Relaxed structures from a DFT study of Mg on Cd's site at the Cd core of the 30° Shockley partial in CdTe (F-43m)

They can include metastable forms and reference structures, such as a clean host or a free molecule. Learned potentials proposed many of the starting structures, and made any amorphous part.

The defect in the dipole's cell (Cd287MgTe288, charge -2), relaxed in r2SCAN:
576
Lattice="24.8616 -22.7179 1.0841 23.4425 22.7179 -1.3517 0 0 18.5481" pbc="T T T"
Cd 33.178 11.873 -0.665
Te 30.519 10.888 -0.55
Cd 17.087 11.752 -0.551
Te 19.814 7.052 -0.488
Te 27.888 7.087 -0.454
Cd 30.543 8.062 -0.529
Te 22.479 10.843 -0.488
Cd 25.154 11.801 -0.488
Te 17.126 14.613 -0.549
Te 25.175 14.64 -0.463
Cd 19.814 15.554 -0.473
Cd 27.85 15.614 -0.505
Cd 27.962 4.254 -0.358
Cd 22.488 7.998 -0.448
Te 19.881 18.406 -0.392
Te 27.898 18.447 -0.42
Cd 22.574 19.373 -0.372
Te 30.878 -0.509 -0.129
Cd 17.449 0.373 -0.053
Cd 25.52 0.467 -0.136
Cd 33.494 0.513 -0.125
Te 20.354 -4.252 0.129
Cd 31.102 -3.35 0.109
Cd 23.014 -3.312 0.062
Te 36.622 -4.215 0.209
Te 17.763 -8.038 0.347
Cd 36.602 -7.098 0.326
Cd 15.045 -3.249 0.347
Cd 12.417 -7.076 0.616
Cd 39.332 -3.386 0.605
Te 9.738 -8.03 0.733
Te 12.399 -4.28 0.693
Cd 7.135 -3.279 0.85
Te 39.592 -0.504 0.895
Te 47.586 -0.499 0.853
Cd 44.937 0.468 0.912
Te 7.233 -0.447 0.964
Cd 4.597 0.503 1.086
Te 4.87 3.335 1.326
Cd 7.593 4.255 1.337
Cd 39.954 4.377 1.319
Te 7.654 7.106 1.442
Te 39.927 7.182 1.406
Cd 37.232 0.757 1.563
Te 13.118 3.175 1.618
Te 37.253 3.515 1.635
Cd 10.373 7.978 1.555
Cd 34.537 8.134 1.627
Te 34.53 10.945 1.645
Cd 13.071 11.783 1.644
Te 15.764 7.029 1.737
Cd 15.778 4.164 1.786
Te 31.9 7.118 1.787
Cd 18.442 7.971 1.823
Te 18.446 10.827 1.775
Te 26.505 10.865 1.83
Cd 21.125 11.773 1.829
Cd 29.173 11.835 1.773
Te 21.157 14.622 1.846
Te 29.182 14.664 1.806
Te 21.267 3.298 1.938
Cd 31.94 4.295 1.871
Te 23.86 7.077 1.877
Cd 26.528 8.028 1.862
Cd 23.838 15.581 1.858
Te 23.897 18.423 1.94
Cd 26.58 19.403 1.907
Cd 13.596 0.307 1.99
Te 29.313 3.293 1.968
Cd 23.933 4.238 1.971
Te 26.874 -0.491 2.192
Te 34.871 -0.507 2.206
Cd 21.51 0.471 2.176
Cd 29.526 0.465 2.175
Te 18.873 -0.488 2.26
Cd 24.392 -18.444 2.438
Te 24.378 -4.257 2.384
Te 32.492 -4.27 2.442
Cd 27.049 -3.325 2.375
Te 21.707 -19.419 2.506
Te 24.469 -15.608 2.528
Cd 27.156 -14.658 2.501
Te 27.174 -11.816 2.525
Cd 29.863 -10.886 2.541
Te 21.78 -8.028 2.545
Te 29.848 -8.038 2.496
Cd 24.453 -7.09 2.486
Cd 35.187 -3.377 2.494
Cd 19.007 -3.31 2.455
Cd 19.172 -14.617 2.622
Te 35.246 -11.873 2.623
Cd 21.82 -10.855 2.57
Cd 32.539 -7.13 2.552
Te 16.37 -4.288 2.631
Te 19.144 -11.799 2.668
Te 37.948 -8.063 2.659
Cd 16.42 -7.097 2.674
Cd 13.771 -10.852 2.849
Cd 40.645 -7.161 2.85
Te 13.753 -8.041 2.917
Te 40.701 -4.295 2.923
Cd 43.412 -3.371 3.014
Cd 11.124 -3.277 3.038
Cd 8.411 -7.074 3.059
Te 8.44 -4.255 3.15
Te 43.592 -0.519 3.221
Cd 40.976 0.511 3.223
Te 11.187 -0.474 3.33
Cd 8.578 0.536 3.264
Te 3.265 -0.473 3.397
Cd 0.616 0.481 3.448
Te 41.181 3.318 3.624
Te 8.947 3.344 3.664
Cd 38.588 8.119 3.739
Cd 11.718 4.175 3.866
Te 11.701 7.041 3.898
Te 35.901 7.217 3.936
Cd 35.858 4.419 3.966
Te 14.409 10.821 3.977
Cd 33.179 11.876 3.972
Te 17.213 3.277 4.148
Cd 14.399 7.949 4.051
Cd 30.544 8.063 4.107
Te 30.52 10.889 4.086
Cd 17.092 11.759 4.09
Cd 25.156 11.803 4.15
Te 17.127 14.618 4.088
Cd 27.851 15.616 4.132
Te 33.288 3.32 4.196
Cd 19.882 4.218 4.246
Te 19.819 7.065 4.155
Te 27.888 7.087 4.182
Cd 22.494 8.005 4.193
Te 22.481 10.848 4.151
Te 25.176 14.642 4.174
Cd 19.817 15.554 4.166
Te 19.883 18.405 4.247
Te 27.898 18.448 4.214
Te 25.305 3.298 4.301
Cd 27.959 4.255 4.279
Cd 22.575 19.371 4.266
Te 14.904 -0.506 4.5
Te 22.872 -0.482 4.503
Te 30.875 -0.509 4.509
Cd 25.523 0.469 4.499
Cd 33.492 0.511 4.513
Cd 17.525 0.469 4.583
Cd 28.404 -18.442 4.733
Te 28.417 -4.264 4.704
Cd 23.023 -3.311 4.699
Cd 31.1 -3.35 4.745
Te 25.707 -19.402 4.752
Cd 20.422 -18.435 4.835
Te 28.488 -15.599 4.817
Cd 31.19 -14.673 4.849
Cd 25.831 -10.873 4.843
Te 25.803 -8.034 4.807
Cd 28.484 -7.107 4.808
Te 20.367 -4.261 4.772
Te 36.621 -4.219 4.846
Te 20.468 -15.606 4.932
Cd 23.149 -14.649 4.852
Te 23.15 -11.814 4.885
Te 31.212 -11.821 4.862
Cd 33.916 -10.921 4.943
Te 33.915 -8.054 4.878
Cd 20.432 -7.085 4.867
Cd 15.027 -3.283 4.948
Cd 17.801 -10.859 4.995
Te 17.769 -8.042 4.988
Cd 36.6 -7.101 4.962
Te 15.121 -11.786 5.156
Cd 39.331 -3.391 5.243
Cd 12.419 -7.085 5.253
Te 9.737 -8.027 5.371
Te 12.395 -4.28 5.352
Cd 7.138 -3.284 5.479
Te 39.591 -0.509 5.536
Te 47.585 -0.5 5.492
Cd 44.936 0.466 5.55
Te 7.248 -0.45 5.588
Cd 4.61 0.504 5.721
Cd 12.494 0.303 5.829
Te 4.878 3.335 5.963
Cd 7.607 4.249 5.995
Cd 39.952 4.378 5.963
Te 39.927 7.182 6.046
Te 7.659 7.102 6.087
Cd 37.233 0.757 6.203
Te 13.034 3.166 6.185
Cd 10.382 7.958 6.238
Te 37.252 3.516 6.273
Cd 34.536 8.134 6.263
Te 34.532 10.945 6.281
Cd 13.066 11.787 6.283
Cd 15.745 4.071 6.443
Te 15.74 6.965 6.378
Te 31.899 7.118 6.423
Te 18.437 10.806 6.412
Cd 29.174 11.832 6.41
Te 29.179 14.661 6.443
Cd 31.938 4.295 6.507
Te 23.864 7.077 6.515
Cd 18.409 7.945 6.463
Cd 26.532 8.028 6.5
Te 26.506 10.864 6.467
Cd 21.115 11.763 6.468
Te 21.154 14.614 6.485
Cd 23.835 15.577 6.496
Cd 26.583 19.4 6.544
Te 21.275 3.297 6.581
Te 29.311 3.293 6.605
Cd 23.939 4.239 6.611
Te 23.899 18.421 6.578
Te 26.871 -0.491 6.83
Te 34.872 -0.507 6.842
Cd 21.521 0.469 6.81
Cd 29.522 0.465 6.814
Te 18.883 -0.48 6.893
Te 24.379 -4.256 7.025
Cd 27.05 -3.325 7.013
Te 21.711 -19.421 7.146
Cd 24.394 -18.444 7.077
Cd 27.155 -14.657 7.136
Te 29.848 -8.037 7.131
Cd 24.453 -7.09 7.124
Te 32.492 -4.269 7.077
Cd 35.187 -3.377 7.131
Cd 18.992 -3.307 7.075
Te 24.468 -15.607 7.164
Te 27.173 -11.814 7.161
Cd 21.821 -10.855 7.209
Cd 29.862 -10.885 7.175
Te 21.78 -8.027 7.187
Cd 32.539 -7.128 7.183
Cd 19.173 -14.617 7.261
Te 35.247 -11.886 7.273
Te 19.145 -11.799 7.307
Te 37.946 -8.061 7.297
Cd 16.42 -7.08 7.303
Te 16.356 -4.275 7.261
Cd 13.771 -10.847 7.486
Cd 40.644 -7.16 7.488
Te 13.755 -8.037 7.556
Te 40.701 -4.295 7.562
Cd 8.407 -7.076 7.7
Cd 43.411 -3.371 7.651
Cd 11.084 -3.217 7.67
Te 8.425 -4.26 7.789
Te 43.591 -0.519 7.858
Cd 8.644 0.429 7.903
Cd 40.975 0.509 7.863
Te 3.271 -0.475 8.029
Cd 0.621 0.481 8.082
Te 11.233 -0.486 8.159
Te 8.929 3.281 8.311
Te 41.184 3.316 8.267
Cd 38.588 8.119 8.378
Cd 11.703 4.032 8.525
Cd 35.856 4.421 8.602
Te 11.71 6.945 8.551
Te 35.9 7.219 8.573
Te 14.403 10.809 8.609
Cd 33.179 11.873 8.609
Cd 14.38 7.937 8.675
Cd 30.544 8.061 8.746
Te 30.52 10.888 8.724
Cd 17.087 11.751 8.723
Te 17.126 14.612 8.724
Te 17.201 3.226 8.793
Te 33.286 3.32 8.833
Te 19.814 7.052 8.786
Te 27.889 7.087 8.821
Cd 22.488 7.998 8.826
Te 22.48 10.843 8.787
Cd 25.154 11.801 8.786
Te 25.175 14.64 8.811
Cd 19.814 15.555 8.802
Cd 27.85 15.614 8.769
Te 25.308 3.297 8.941
Cd 19.853 4.202 8.875
Cd 27.962 4.254 8.918
Te 19.881 18.406 8.885
Te 27.898 18.447 8.854
Cd 22.573 19.372 8.902
Te 14.865 -0.559 8.966
Te 22.868 -0.481 9.146
Te 30.875 -0.51 9.145
Cd 25.52 0.467 9.139
Cd 33.491 0.511 9.148
Cd 17.449 0.373 9.221
Te 28.419 -4.265 9.341
Cd 23.014 -3.312 9.336
Te 25.706 -19.402 9.392
Cd 28.403 -18.444 9.366
Te 25.805 -8.035 9.445
Cd 28.486 -7.109 9.445
Te 20.354 -4.251 9.404
Cd 31.101 -3.352 9.383
Cd 20.425 -18.436 9.473
Te 28.484 -15.6 9.452
Cd 31.182 -14.667 9.482
Cd 23.151 -14.65 9.489
Te 23.152 -11.816 9.523
Te 31.21 -11.816 9.498
Cd 25.833 -10.873 9.481
Te 33.913 -8.042 9.514
Cd 20.427 -7.076 9.505
Te 36.622 -4.216 9.484
Te 20.47 -15.607 9.57
Cd 17.8 -10.852 9.631
Cd 33.91 -10.904 9.573
Te 17.764 -8.035 9.621
Cd 36.602 -7.099 9.601
Cd 15.045 -3.248 9.622
Te 15.121 -11.785 9.793
Cd 12.418 -7.076 9.892
Cd 39.332 -3.387 9.883
Te 9.738 -8.031 10.007
Te 12.4 -4.28 9.967
Cd 7.135 -3.279 10.124
Te 47.588 -0.499 10.128
Te 39.595 -0.505 10.18
Te 7.233 -0.447 10.238
Cd 44.94 0.465 10.184
Cd 4.597 0.503 10.36
Te 4.87 3.335 10.6
Cd 7.593 4.255 10.611
Cd 39.954 4.373 10.602
Te 7.654 7.106 10.716
Te 39.927 7.179 10.683
Cd 37.231 0.753 10.84
Cd 10.373 7.978 10.829
Te 13.118 3.175 10.892
Te 37.251 3.513 10.907
Cd 34.539 8.133 10.903
Te 34.531 10.944 10.919
Cd 13.071 11.782 10.918
Te 15.763 7.029 11.011
Te 18.446 10.826 11.049
Cd 29.174 11.835 11.046
Cd 15.777 4.164 11.06
Cd 31.944 4.295 11.146
Te 31.901 7.118 11.062
Cd 18.442 7.97 11.097
Cd 26.528 8.028 11.136
Te 26.505 10.864 11.103
Cd 21.125 11.773 11.103
Te 21.157 14.622 11.121
Te 29.182 14.664 11.08
Cd 23.838 15.581 11.132
Te 21.267 3.298 11.212
Te 29.315 3.293 11.244
Cd 23.932 4.237 11.246
Te 23.86 7.077 11.152
Te 23.897 18.423 11.215
Cd 26.58 19.402 11.181
Cd 13.596 0.307 11.264
Te 18.873 -0.488 11.535
Te 26.874 -0.491 11.467
Te 34.868 -0.508 11.479
Cd 21.51 0.471 11.45
Cd 29.526 0.465 11.45
Cd 27.049 -3.325 11.649
Cd 24.391 -18.445 11.717
Te 24.378 -4.257 11.659
Te 32.491 -4.271 11.716
Cd 19.007 -3.31 11.729
Te 21.706 -19.421 11.789
Te 24.469 -15.608 11.803
Cd 27.157 -14.658 11.775
Te 27.174 -11.816 11.799
Cd 21.82 -10.855 11.844
Cd 29.863 -10.887 11.815
Te 21.78 -8.028 11.819
Te 29.847 -8.039 11.77
Cd 24.453 -7.09 11.76
Cd 32.538 -7.131 11.826
Cd 35.185 -3.377 11.767
Cd 19.172 -14.618 11.897
Te 35.246 -11.873 11.897
Te 19.144 -11.799 11.942
Te 37.948 -8.064 11.933
Cd 16.419 -7.097 11.949
Te 16.37 -4.288 11.906
Cd 13.773 -10.854 12.126
Cd 40.646 -7.165 12.124
Te 13.753 -8.043 12.192
Te 40.702 -4.299 12.198
Cd 8.411 -7.074 12.333
Cd 43.409 -3.365 12.289
Cd 11.123 -3.277 12.312
Te 8.44 -4.256 12.424
Te 43.589 -0.512 12.495
Cd 8.578 0.537 12.538
Cd 40.976 0.526 12.505
Te 11.188 -0.474 12.604
Te 3.266 -0.473 12.672
Cd 0.617 0.482 12.723
Te 8.948 3.344 12.937
Te 41.166 3.33 12.928
Cd 38.598 8.11 13.027
Cd 11.719 4.175 13.14
Cd 35.867 4.418 13.245
Te 11.701 7.041 13.172
Te 35.904 7.217 13.211
Cd 33.179 11.876 13.246
Cd 14.399 7.949 13.326
Te 14.409 10.821 13.251
Te 17.213 3.277 13.422
Te 19.818 7.065 13.429
Cd 30.543 8.063 13.381
Te 22.481 10.848 13.425
Te 30.52 10.889 13.36
Cd 17.093 11.758 13.364
Cd 25.156 11.804 13.423
Te 17.128 14.617 13.363
Te 25.176 14.642 13.448
Cd 19.816 15.558 13.44
Cd 27.851 15.615 13.405
Te 33.295 3.322 13.472
Cd 19.881 4.218 13.52
Te 27.888 7.087 13.456
Cd 22.493 8.004 13.467
Te 19.881 18.409 13.521
Te 27.899 18.448 13.488
Cd 22.575 19.371 13.541
Te 25.306 3.297 13.575
Cd 27.96 4.254 13.553
Te 14.904 -0.506 13.775
Te 22.872 -0.482 13.778
Te 30.878 -0.507 13.784
Cd 25.523 0.468 13.774
Cd 33.494 0.512 13.787
Cd 17.525 0.469 13.857
Te 25.709 -19.402 14.029
Cd 28.406 -18.442 14.007
Te 20.367 -4.262 14.047
Te 28.418 -4.264 13.978
Cd 23.022 -3.312 13.974
Cd 31.1 -3.348 14.02
Cd 20.414 -18.438 14.114
Te 28.489 -15.599 14.092
Cd 31.19 -14.673 14.123
Cd 23.148 -14.65 14.126
Te 31.212 -11.821 14.137
Cd 25.83 -10.873 14.117
Te 25.803 -8.034 14.082
Cd 20.431 -7.087 14.142
Cd 28.484 -7.107 14.082
Te 36.618 -4.219 14.119
Te 20.467 -15.608 14.208
Te 23.15 -11.815 14.159
Cd 33.915 -10.921 14.217
Te 33.914 -8.054 14.153
Cd 36.6 -7.102 14.236
Cd 15.027 -3.283 14.222
Cd 17.801 -10.862 14.27
Te 17.768 -8.045 14.262
Te 15.123 -11.795 14.432
Cd 12.419 -7.085 14.527
Cd 39.329 -3.397 14.516
Te 9.737 -8.027 14.645
Te 12.395 -4.28 14.626
Cd 7.138 -3.284 14.753
Te 39.592 -0.515 14.811
Te 47.585 -0.5 14.767
Cd 44.938 0.467 14.824
Te 7.248 -0.45 14.862
Cd 4.61 0.504 14.995
Cd 12.494 0.303 15.104
Te 4.881 3.335 15.236
Mg 39.934 4.359 15.242
Cd 7.609 4.249 15.269
Te 39.925 7.129 15.324
Te 7.66 7.102 15.361
Cd 37.242 0.765 15.481
Te 13.034 3.166 15.459
Cd 10.383 7.958 15.512
Cd 34.536 8.133 15.537
Te 37.277 3.527 15.552
Te 34.531 10.945 15.555
Cd 13.067 11.788 15.557
Cd 15.745 4.071 15.717
Te 15.74 6.965 15.652
Te 31.899 7.119 15.697
Cd 18.409 7.945 15.738
Te 18.437 10.806 15.687
Te 26.505 10.864 15.74
Cd 21.115 11.764 15.741
Cd 29.173 11.832 15.684
Te 29.178 14.661 15.717
Cd 31.942 4.296 15.781
Te 23.864 7.077 15.789
Cd 26.532 8.028 15.773
Te 21.154 14.615 15.757
Cd 23.835 15.578 15.77
Cd 26.583 19.4 15.818
Te 21.275 3.297 15.854
Te 29.314 3.293 15.879
Cd 23.939 4.239 15.885
Te 23.899 18.42 15.852
Te 26.872 -0.491 16.104
Te 34.879 -0.5 16.116
Cd 21.521 0.468 16.084
Cd 29.524 0.465 16.088
Te 18.883 -0.481 16.167
Te 24.379 -4.257 16.299
Cd 18.991 -3.308 16.349
Cd 27.049 -3.325 16.288
Te 21.711 -19.42 16.421
Cd 24.394 -18.443 16.352
Te 24.469 -15.606 16.439
Cd 27.156 -14.656 16.41
Te 27.174 -11.814 16.435
Cd 29.862 -10.884 16.449
Te 29.849 -8.036 16.405
Cd 24.451 -7.092 16.398
Te 32.494 -4.265 16.351
Cd 35.19 -3.372 16.405
Cd 19.157 -14.627 16.534
Te 35.248 -11.886 16.547
Cd 21.818 -10.86 16.483
Te 21.778 -8.032 16.461
Cd 32.54 -7.125 16.457
Te 16.356 -4.277 16.535
Te 19.142 -11.808 16.581
Te 37.946 -8.06 16.571
Cd 16.42 -7.082 16.578
Cd 13.772 -10.85 16.76
Te 13.755 -8.039 16.83
Cd 40.645 -7.162 16.762
Te 40.701 -4.296 16.835
Cd 43.409 -3.366 16.925
Cd 11.084 -3.218 16.943
Cd 8.406 -7.076 16.974
Te 8.425 -4.26 17.063
Te 43.588 -0.514 17.133
Cd 40.977 0.524 17.133
Cd 8.644 0.429 17.177
Te 3.271 -0.475 17.302
Te 11.233 -0.486 17.433
Cd 0.62 0.481 17.357
Te 41.161 3.337 17.506
Te 8.93 3.281 17.586
Cd 38.593 8.116 17.64
Cd 11.703 4.032 17.799
Te 11.71 6.945 17.825
Te 35.902 7.22 17.846
Cd 35.858 4.423 17.88
Cd 14.381 7.937 17.949
Te 14.404 10.81 17.883
Te 17.201 3.226 18.067
Te 33.29 3.322 18.107
Cd 19.853 4.202 18.149
Te 14.865 -0.559 18.24
Te 25.307 3.297 18.214
Te 22.868 -0.481 18.42
Cd 28.406 -18.443 18.639
Te 28.42 -4.265 18.615
Te 25.709 -19.403 18.663
Cd 20.413 -18.438 18.745
Te 28.485 -15.599 18.726
Te 25.805 -8.035 18.718
Cd 28.486 -7.108 18.719
Te 20.468 -15.607 18.843
Cd 23.148 -14.65 18.763
Cd 31.182 -14.667 18.756
Te 23.152 -11.816 18.797
Te 31.21 -11.816 18.772
Cd 25.832 -10.873 18.755
Cd 33.91 -10.904 18.847
Te 33.913 -8.041 18.788
Cd 20.426 -7.077 18.779
Cd 17.799 -10.856 18.904
Te 15.121 -11.79 19.066
